Relaxed crystal structures

Mo3Rh (Pm-3n), no spin, relaxed in r2SCAN:
{"group": "Pm-3n", "cell": {"a": 4.954}, "sites": [["Mo", "6c", 0.25, 0, 0.5], ["Rh", "2a", 0, 0, 0]]}
